Relaxed surfaces of LaRuOsSi2 (I-4m2)

Miller indices refer to the conventional cell with roughly a = 4.2 Å, c = 9.8 Å. A slab's termination, or an adsorbate's site, needn't be the most stable one. Unless it was free, the lattice is the bulk crystal's, which may come from another functional.

A (001) slab (6 La, 6 Os, 6 Ru and 12 Si atoms), relaxed in PBEsol:
30
Lattice="5.9401 0 0 0 5.9401 0 0 0 30.4642" pbc="T T F"
La 0 0 8.181
Si 2.97 0 9.208
Si 0 2.97 9.208
Ru 1.511 1.51 10.303
Os 4.432 1.508 10.313
Os 1.509 4.432 10.313
Ru 4.429 4.43 10.303
Si 0 0 11.413
Si 2.97 2.97 11.48
La 2.97 0 12.748
La 0 2.97 12.745
Si 0 0 14.1
Si 2.97 2.97 14.123
Os 1.482 1.485 15.232
Ru 4.457 1.485 15.232
Ru 1.483 4.455 15.232
Os 4.458 4.455 15.232
Si 2.97 0 16.341
Si 0 2.97 16.364
La 0 0 17.719
La 2.97 2.97 17.716
Si 2.97 0 18.984
Si 0 2.97 19.051
Ru 1.511 1.46 20.161
Os 4.432 1.462 20.151
Os 1.509 4.478 20.151
Ru 4.429 4.48 20.161
Si 0 0 21.257
Si 2.97 2.97 21.256
La 0 2.97 22.283

A (001) slab (3 La, 3 Os, 3 Ru and 6 Si atoms), relaxed in PBEsol with the first 5 atoms held:
15
Lattice="4.2003 0 0 0 4.2003 0 0 0 29.1159" pbc="T T F"
La 2.1 2.1 12.761
Si 0 0 14.11
Ru 2.1 0 15.232
Os 0 2.1 15.232
Si 2.1 2.1 16.354
La 0 0 8.089
Si 2.1 2.1 9.096
Os 2.1 0 10.265
Ru 0 2.1 10.268
Si 0 0 11.43
La 0 0 17.735
Si 2.1 2.1 19.061
Os 2.1 0 20.16
Ru 0 2.1 20.153
Si 0 0 21.158
